Relaxed surfaces of BaPtO3 (Pnma)

Miller indices refer to the conventional cell with roughly a = 5.6 Å, b = 5.7 Å, c = 9.8 Å. A slab's termination, or an adsorbate's site, needn't be the most stable one. Unless it was free, the lattice is the bulk crystal's, which may come from another functional.

A (011) slab (12 Ba, 36 O and 12 Pt atoms), relaxed in r2SCAN:
60
Lattice="5.5892 0 0 0 11.2403 0 0 0 28.9612" pbc="T T F"
O 2.053 1.567 8.05
O 0.741 7.187 8.05
Ba 1.396 4.385 8.135
Ba 1.398 10.005 8.135
O 4.896 0.265 8.837
O 4.897 2.879 8.829
O 3.488 5.885 8.837
O 3.487 8.499 8.829
Pt 0.678 1.573 9.543
Pt 3.482 1.575 9.5
Pt 2.117 7.193 9.543
Pt 4.902 7.195 9.5
O 2.097 0.278 10.267
O 2.097 2.875 10.253
O 0.698 5.898 10.267
O 0.698 8.495 10.253
O 4.862 1.582 11.024
O 3.522 7.202 11.024
Ba 4.195 4.405 11.222
Ba 4.189 10.026 11.222
Ba 1.383 1.655 12.813
Ba 1.412 7.275 12.813
O 2.105 4.471 13
O 0.69 10.091 13
O 3.476 0.147 13.725
O 4.908 5.767 13.725
O 4.905 3.199 13.763
O 3.479 8.82 13.763
Pt 0.704 4.491 14.483
Pt 3.498 4.495 14.478
Pt 2.091 10.111 14.483
Pt 4.885 10.115 14.478
O 0.684 0.166 15.198
O 2.113 3.219 15.236
O 2.111 5.787 15.198
O 0.681 8.839 15.236
O 4.9 4.515 15.961
O 3.484 10.135 15.961
Ba 4.206 1.711 16.149
Ba 4.178 7.331 16.149
Ba 1.401 4.581 17.739
Ba 1.394 10.201 17.739
O 0.727 1.784 17.938
O 2.067 7.404 17.938
O 3.493 0.491 18.708
O 3.492 3.088 18.694
O 4.891 6.111 18.708
O 4.892 8.708 18.694
Pt 4.911 1.793 19.418
Pt 3.473 7.413 19.418
Pt 2.108 1.791 19.461
Pt 0.687 7.411 19.461
O 0.692 0.487 20.132
O 0.694 3.101 20.124
O 2.102 6.107 20.132
O 2.101 8.721 20.124
Ba 4.191 4.601 20.826
Ba 4.193 10.222 20.826
O 3.536 1.799 20.912
O 4.848 7.419 20.912

A (001) slab (8 Ba, 24 O and 8 Pt atoms), relaxed in r2SCAN:
40
Lattice="5.5892 0 0 0 5.7302 0 0 0 33.4982" pbc="T T F"
O 4.872 1.433 7.992
Ba 4.205 4.298 8.128
O 2.124 0.125 8.776
O 2.124 2.74 8.776
Pt 0.71 1.433 9.443
Pt 3.495 1.433 9.481
O 4.911 0.135 10.2
O 4.911 2.731 10.2
O 2.091 1.433 10.969
Ba 1.396 4.298 11.118
Ba 4.193 1.433 12.714
O 3.488 4.298 12.85
O 0.69 3.014 13.598
O 0.69 5.581 13.598
Pt 2.098 4.298 14.336
Pt 4.892 4.298 14.333
O 3.487 3.015 15.07
O 3.487 5.581 15.07
O 0.691 4.298 15.815
Ba 1.401 1.433 15.926
Ba 4.189 4.298 17.573
O 4.898 1.433 17.683
O 2.103 0.15 18.428
O 2.103 2.715 18.428
Pt 0.697 1.433 19.166
Pt 3.492 1.433 19.162
O 4.899 0.149 19.901
O 4.899 2.716 19.901
O 2.101 1.433 20.648
Ba 1.396 4.298 20.784
Ba 4.193 1.433 22.38
O 3.498 4.298 22.53
O 0.678 3 23.298
O 0.678 5.596 23.298
Pt 2.095 4.298 24.017
Pt 4.879 4.298 24.055
O 3.465 2.99 24.722
O 3.465 5.605 24.722
Ba 1.385 1.433 25.37
O 0.717 4.298 25.507

A (111) slab (12 Ba, 36 O and 12 Pt atoms), relaxed in r2SCAN:
60
Lattice="8.0047 0 0 3.9026 10.465 0 0 0 26.7183" pbc="T T F"
O 0.445 0.051 8.22
O 7.548 2.575 8.154
Pt 6.776 0.873 8.471
O 4.801 1.537 8.747
O 5.331 6.527 8.782
O 9.632 9.562 8.82
O 9.816 5.163 9.002
Ba 1.987 2.043 9.11
Pt 3.777 5.602 9.052
Ba 8.085 7.461 9.392
Ba 6.111 3.623 10.021
O 6.665 9.835 9.957
Ba 3.98 8.764 10.148
Pt 4.644 0.13 10.162
O 6.493 0.835 10.424
O 3.455 4.425 10.588
Pt 9.609 5.046 10.99
O 10.276 6.887 11.057
O 8.659 3.202 11.294
O 7.687 5.605 11.346
O 3.602 1.133 11.593
O 8.441 9.202 11.647
Pt 6.566 9.843 11.991
O 0.76 0.006 12.408
O 5.611 8.089 12.416
O 5.759 3.434 12.69
Pt 7.649 4.17 12.812
O 9.519 4.898 13.012
Ba 6.195 0.61 13.164
Ba 4.024 5.938 13.182
Ba 8.282 7.344 13.536
Ba 2.208 2.207 13.555
O 10.792 8.384 13.706
Pt 4.657 9.111 13.906
O 6.547 9.847 14.028
O 7.644 2.811 14.31
O 6.695 5.193 14.302
Pt 5.74 3.438 14.727
O 4.802 1.683 15.125
O 3.865 4.08 15.071
O 4.619 7.677 15.372
O 11.652 10.08 15.425
O 10.035 6.395 15.661
Pt 10.702 8.236 15.728
O 8.852 8.856 16.13
O 1.91 1.982 16.294
Pt 3.76 2.686 16.556
Ba 8.326 4.517 16.57
Ba 6.195 9.658 16.698
O 5.641 3.447 16.762
Ba 4.221 5.821 17.326
Ba 6.417 0.773 17.609
Pt 8.529 7.68 17.667
O 10.495 8.119 17.716
O 2.674 3.72 17.899
O 6.975 6.755 17.936
O 3.602 1.279 17.971
Pt 1.628 1.943 18.248
O 7.958 2.765 18.498
O 0.856 0.242 18.564

A (213) slab (24 Ba, 72 O and 24 Pt atoms), relaxed in r2SCAN:
120
Lattice="12.5532 0 0 2.7429 12.4522 0 0 0 26.8731" pbc="T T F"
O 12.463 1.066 7.046
O 13.059 6.717 6.995
O 4.652 2.805 7.159
O 5.191 8.395 7.163
Pt 12.337 8.222 7.639
Pt 11.227 1.939 7.984
O 10.574 9.051 8.09
O 10.525 3.865 8.195
Ba 13.28 4.524 8.473
Ba 1.938 0.105 8.603
Ba 8.248 10.713 8.738
Pt 4.062 2.662 8.822
Pt 5.415 8.878 8.847
O 4.552 0.713 8.936
O 9.392 1.783 8.923
Ba 9.338 6.681 8.913
O 12.753 9.709 8.913
O 7.167 7.957 9.043
O 3.423 4.649 9.072
O 3.646 9.972 9.053
O 2.308 2.472 9.92
O 11.508 2.463 9.971
Pt 9.771 3.425 9.979
O 7.968 4.426 10.041
Pt 11.066 9.567 9.956
O 5.976 10.488 10.046
O 10.453 11.601 10.022
O 11.521 7.681 10.231
Ba 6.823 1.721 10.41
Ba 5.624 5.91 10.441
Ba 13.222 12.109 10.423
Ba 14.319 8.045 10.481
O 4.532 3.081 10.815
O 4.802 8.457 10.791
Pt 2.822 4.16 10.926
Pt 4.173 10.37 10.941
O 13.625 5.205 11
O 9.282 9.466 10.959
O 3.593 12.322 11.022
O 10.231 5.095 11.057
O 9.045 2.954 11.838
O 11.597 10.155 11.824
O 3.348 5.847 11.933
O 2.372 10.252 11.883
Pt 9.832 11.159 11.92
Pt 8.447 4.888 11.969
O 8.069 12.169 12.041
O 7.864 6.837 12.078
Ba 3.071 1.165 12.42
Ba 11.919 3.263 12.51
Ba 6.961 9.408 12.459
Ba 10.625 7.39 12.581
O 2.175 3.746 12.834
O 7.611 0.393 12.927
O 6.649 4.761 12.931
Pt 1.58 5.693 12.928
O 4.689 10.865 12.877
Pt 2.952 11.923 12.917
O 11.026 0.528 12.977
O 13.521 7.631 13.065
O 9.207 10.71 13.808
Pt 5.853 0.196 13.945
O 0.783 1.128 13.942
O 8.959 5.361 13.897
O 12.374 5.496 13.947
O 5.257 2.143 14.039
Pt 7.223 6.418 13.956
O 5.486 7.476 13.996
Ba 12.103 10.952 14.292
Ba 8.067 2.626 14.363
Ba 3.214 8.933 14.414
Ba 4.361 4.724 14.453
O 2.106 6.172 14.832
O 14.865 11.504 14.795
O 4.084 0.042 14.94
Pt 11.539 1.001 14.904
O 10.941 2.935 15.035
Pt 12.897 7.182 14.953
O 7.803 8.09 14.99
O 11.132 8.186 15.049
O 9.754 0.794 15.816
O 6.361 0.684 15.873
Pt 4.61 1.729 15.947
O 6.582 6.019 15.851
Pt 6.002 7.971 15.932
O 13.446 8.876 15.914
O 2.9 2.808 16.058
O 5.373 9.884 16.082
Ba 9.507 6.233 16.45
Ba 8.409 10.296 16.393
Ba 4.551 12.431 16.432
Ba 13.163 4.168 16.463
O 11.208 10.661 16.642
O 12.017 1.463 16.832
O 4.199 7.853 16.827
Pt 10.214 2.464 16.894
O 8.478 3.426 16.902
O 12.275 6.741 16.851
Pt 11.662 8.774 16.917
O 5.124 3.417 16.953
O 4.009 1.24 17.801
O 6.529 8.369 17.82
O 3.008 10.384 17.83
O 2.88 5.176 17.937
O 10.594 4.106 17.95
O 9.976 8.632 17.961
Pt 4.76 9.463 18.027
Ba 13.39 11.66 17.96
Pt 3.371 3.227 18.051
Ba 1.927 7.628 18.135
Ba 5.495 5.784 18.27
Ba 6.706 1.365 18.4
O 9.461 2.024 18.678
O 12.155 9.29 18.783
Pt 8.759 3.95 18.889
Pt 10.391 10.119 19.234
O 2.781 3.084 19.715
O 4.984 9.947 19.71
O 7.522 4.823 19.827
O 9.669 11.624 19.878

A (313) slab (28 Ba, 84 O and 28 Pt atoms), relaxed in r2SCAN:
140
Lattice="11.1691 0 0 -2.7969 17.8588 0 0 0 27.8036" pbc="T T F"
O 3.492 15.835 7.141
O 0.335 1.702 8.063
Pt 2.447 15.195 8.43
Ba 6.858 0.332 8.537
O 5.311 2.625 8.46
O 3.538 10.324 8.651
O -2.505 17 8.734
Ba 2.467 0.31 8.827
O 8.653 4.973 8.781
Pt 10.314 0.619 9.082
O 0.614 15.444 9.084
Ba -0.081 3.955 9.345
Pt 3.934 3.393 9.366
O 8.824 2.042 9.576
O -0.489 6.543 9.559
O 8.676 13.873 9.607
O 2.616 4.914 9.858
Pt 8.819 6.456 9.928
Ba 4.318 12.714 9.905
Pt 2.543 9.919 10.062
O 2.264 17.411 10.138
O 6.004 17.396 10.183
Ba -0.241 12.78 10.283
O 6.774 6.57 10.401
O 8.785 11.412 10.397
O 2.477 14.621 10.354
O 2.486 2.572 10.512
Ba 7.043 3.844 10.503
O 0.621 9.947 10.681
Pt 7.559 12.834 10.71
Pt 1.109 16.011 10.936
O 10.668 1.045 10.967
O 8.737 8.129 11.132
O 6.022 14.299 11.134
Ba 8.259 15.959 11.109
O 4.419 4.014 11.32
Ba 4.248 6.926 11.268
Pt 8.728 1.153 11.393
O 2.487 11.412 11.409
O -0.313 17.353 11.422
Pt 2.462 4.174 11.725
O 6.76 1.274 11.849
O 8.68 5.774 11.794
O 6.014 11.779 11.771
Ba 0.1 7.287 11.929
O 2.465 8.96 11.919
O -0.233 14.86 12.046
O 0.488 4.332 12.137
Ba 4.209 16.234 12.063
Pt 7.348 7.2 12.224
Pt 1.161 10.412 12.538
Ba 4.198 1.429 12.622
O 8.663 2.769 12.64
Ba 8.354 10.284 12.634
O 7.821 13.282 12.619
O 5.988 8.666 12.653
O 2.415 5.824 12.922
O 1.629 16.453 12.857
O -0.182 11.842 12.999
Pt 5.867 13.415 12.951
O 8.657 0.282 13.252
O 3.863 13.54 13.318
Pt -0.367 16.516 13.268
O 5.958 6.226 13.381
Ba 0.041 1.725 13.46
O 2.357 3.351 13.595
O -0.18 9.371 13.627
Ba 4.262 10.585 13.634
O -2.342 16.651 13.696
Pt 7.325 1.737 13.756
Pt 1.028 4.819 14.048
O 7.898 7.764 14.108
O 5.996 3.205 14.209
Ba 1.294 13.83 14.169
O 5.736 15.044 14.177
Ba 8.312 4.831 14.344
O 2.395 0.33 14.422
Pt 5.924 7.899 14.536
O 1.694 10.875 14.486
O -0.304 6.274 14.552
O 5.738 12.573 14.805
O 5.938 0.732 14.882
O 3.927 7.962 14.947
Pt -0.31 11 14.852
O -0.31 3.787 15.164
Ba 4.156 5.127 15.181
O 8.905 11.133 15.185
Ba 8.371 14.131 15.17
O -0.431 15.749 15.15
Pt 4.396 14.003 15.266
Pt -1.792 17.214 15.58
O 7.866 2.224 15.667
Ba 1.348 8.181 15.74
O 5.789 9.554 15.758
O 3.091 15.455 15.885
Ba 5.456 17.128 15.875
O 10.842 0.782 16.01
O 1.594 5.282 15.955
O -0.457 12.636 16.032
Pt 5.891 2.382 16.078
Pt -0.374 5.403 16.41
O 5.869 7.062 16.382
O 3.069 13.003 16.394
O 3.935 2.542 16.483
Ba 1.308 17.489 16.535
Ba 8.467 8.455 16.695
O -0.465 10.115 16.669
O 7.989 16.285 16.671
O 8.855 5.511 16.837
Pt 4.448 8.404 16.867
Pt 9.167 11.581 17.094
O 4.935 14.468 17.123
Ba 1.311 2.712 17.3
O 5.868 3.984 17.292
O 3.079 9.794 17.45
O 7.941 13.003 17.407
O -1.218 17.844 17.403
Ba 5.798 11.635 17.521
O -0.448 7.019 17.62
O 3.293 7.004 17.666
Pt 3.013 14.496 17.742
Pt 10.703 0.1 17.876
O 5.738 1.642 17.946
Ba 1.238 11.701 17.898
O 8.843 0.013 18.244
O -0.471 4.514 18.228
O 8.05 10.542 18.196
Pt 4.42 3.163 18.438
Ba 8.434 2.601 18.459
Pt 9.208 5.937 18.722
O 4.943 8.971 18.72
O 10.87 1.583 19.023
Ba 5.886 6.246 18.977
O 8.061 7.415 19.07
O 2.018 14.091 19.153
O 3.042 3.931 19.344
Ba 1.496 6.224 19.267
Pt 3.109 9.22 19.374
O 8.019 4.854 19.74
O 2.064 8.58 20.663

A (210) slab (20 Ba, 60 O and 20 Pt atoms), relaxed in r2SCAN:
100
Lattice="9.67 0 0 0 12.7507 0 0 0 28.3419" pbc="T T F"
O 6.347 4.05 7.535
O 8.158 10.426 7.535
O 0.765 0.535 8.219
O 4.07 6.911 8.219
Ba 3.634 4.424 8.456
O 1.621 6.047 8.539
Ba 1.201 10.799 8.456
O 3.214 12.422 8.539
Pt 6.993 4.673 9.055
Pt 7.512 11.049 9.055
Pt 2.317 1.193 9.204
Pt 2.518 7.568 9.204
Ba 8.846 1.737 9.778
O 1.587 3.133 9.804
Ba 5.659 8.113 9.778
O 3.248 9.508 9.804
O 7.823 6.346 9.882
O 6.682 12.721 9.882
O 3.863 2.026 10.414
O 0.972 8.401 10.414
O 5.686 5.223 10.466
O 8.819 11.598 10.466
O 7.863 4.121 10.869
Ba 0.679 5.559 10.947
O 6.642 10.496 10.869
Ba 4.156 11.935 10.947
O 1.607 0.983 11.039
O 3.228 7.358 11.039
Pt 2.386 2.715 11.618
Pt 2.449 9.09 11.618
Pt 7.15 5.833 11.697
Pt 7.355 12.209 11.697
Ba 5.597 2.935 12.315
O 3.134 4.489 12.303
Ba 8.908 9.31 12.315
O 1.701 10.864 12.303
O 8.055 1.224 12.405
O 6.45 7.599 12.405
O 5.844 0.064 12.909
O 0.902 3.352 12.881
O 8.661 6.439 12.909
O 3.933 9.728 12.881
O 3.139 2.211 13.463
O 6.45 5.292 13.533
O 1.696 8.586 13.463
O 8.055 11.667 13.533
Ba 0.861 0.436 13.594
Ba 3.974 6.811 13.594
Pt 2.378 3.967 14.123
Pt 2.457 10.343 14.123
Pt 7.292 0.682 14.219
Pt 7.213 7.058 14.219
Ba 8.809 4.214 14.748
Ba 5.696 10.589 14.748
O 1.615 5.733 14.809
O 3.22 12.109 14.809
O 6.531 2.439 14.879
O 7.974 8.814 14.879
O 3.826 4.586 15.433
O 1.009 10.961 15.433
O 8.768 1.297 15.461
O 5.737 7.673 15.461
O 1.615 3.426 15.937
O 3.22 9.801 15.937
O 6.536 0.161 16.039
Ba 4.073 1.715 16.027
O 7.969 6.536 16.039
Ba 0.762 8.09 16.027
Pt 2.315 5.192 16.645
Pt 2.52 11.567 16.645
Pt 7.284 1.935 16.724
Pt 7.221 8.31 16.724
O 8.063 3.667 17.303
O 6.442 10.042 17.303
Ba 5.514 5.466 17.395
Ba 8.991 11.841 17.395
O 1.807 0.529 17.473
O 3.028 6.904 17.473
O 5.807 2.624 17.928
O 0.851 5.802 17.876
O 8.698 8.999 17.928
O 3.984 12.178 17.876
O 8.083 1.517 18.538
O 2.988 4.679 18.46
O 6.422 7.892 18.538
O 1.847 11.054 18.46
Ba 0.824 2.912 18.564
Ba 4.011 9.288 18.564
Pt 7.353 3.457 19.138
Pt 7.152 9.832 19.138
Pt 2.158 6.352 19.287
Pt 2.677 12.727 19.287
O 6.456 4.978 19.803
O 8.049 11.354 19.803
Ba 6.036 0.226 19.885
Ba 8.469 6.601 19.885
O 8.905 4.114 20.123
O 5.6 10.49 20.123
O 3.323 0.599 20.807
O 1.512 6.975 20.807

A (110) slab (12 Ba, 36 O and 12 Pt atoms), relaxed in r2SCAN:
60
Lattice="8.0047 0 0 0 9.67 0 0 0 28.7899" pbc="T T F"
O 7.605 4.138 8.192
O 0.427 1.695 8.925
Pt 6.764 2.6 9.046
O 4.768 3.319 9.074
Ba 1.969 3.641 9.215
Ba 6.077 5.746 9.344
O 3.527 7.164 9.287
Pt 1.838 7.081 9.932
O 5.744 1.049 10.035
O 7.905 7.799 9.993
Pt 4.642 2.489 10.904
O 6.457 3.315 10.855
O 0.7 5.699 10.889
O 2.774 1.641 10.998
Ba 0.181 0.692 11.299
Ba 4.281 8.957 11.432
O 1.591 7.863 11.808
O 3.562 3.91 11.894
Pt 7.714 7.149 11.887
O 5.8 6.46 11.958
O 4.571 1.698 12.807
Pt 2.666 2.386 12.891
O 6.731 8.646 12.865
O 0.755 3.078 13.023
Ba 2.213 5.59 13.427
Ba 6.195 3.955 13.459
O 7.603 6.423 13.792
O 1.726 0.883 13.915
Pt 5.722 7.185 13.876
O 3.849 7.961 13.991
O 2.604 3.126 14.799
Pt 0.73 2.35 14.914
O 4.726 5.718 14.875
O 6.854 1.588 14.998
Ba 0.257 8.79 15.331
Ba 4.239 0.755 15.363
O 5.697 7.913 15.767
O 7.726 3.811 15.925
Pt 3.786 7.221 15.899
O 1.881 6.533 15.983
O 0.652 1.625 16.832
Pt 6.743 2.314 16.903
O 2.891 8.745 16.896
O 4.861 3.028 16.982
Ba 2.171 4.122 17.358
Ba 6.271 5.527 17.491
O 3.678 6.476 17.792
O 5.752 0.864 17.901
Pt 1.811 7.324 17.886
O 8 8.15 17.935
O 6.551 2.964 18.797
O 0.708 5.884 18.755
Pt 4.614 2.246 18.858
Ba 0.375 0.911 19.446
O 2.925 2.329 19.503
Ba 4.483 8.476 19.575
Pt 7.693 7.435 19.744
O 1.685 8.154 19.716
O 6.025 6.53 19.865
O 6.852 8.973 20.598
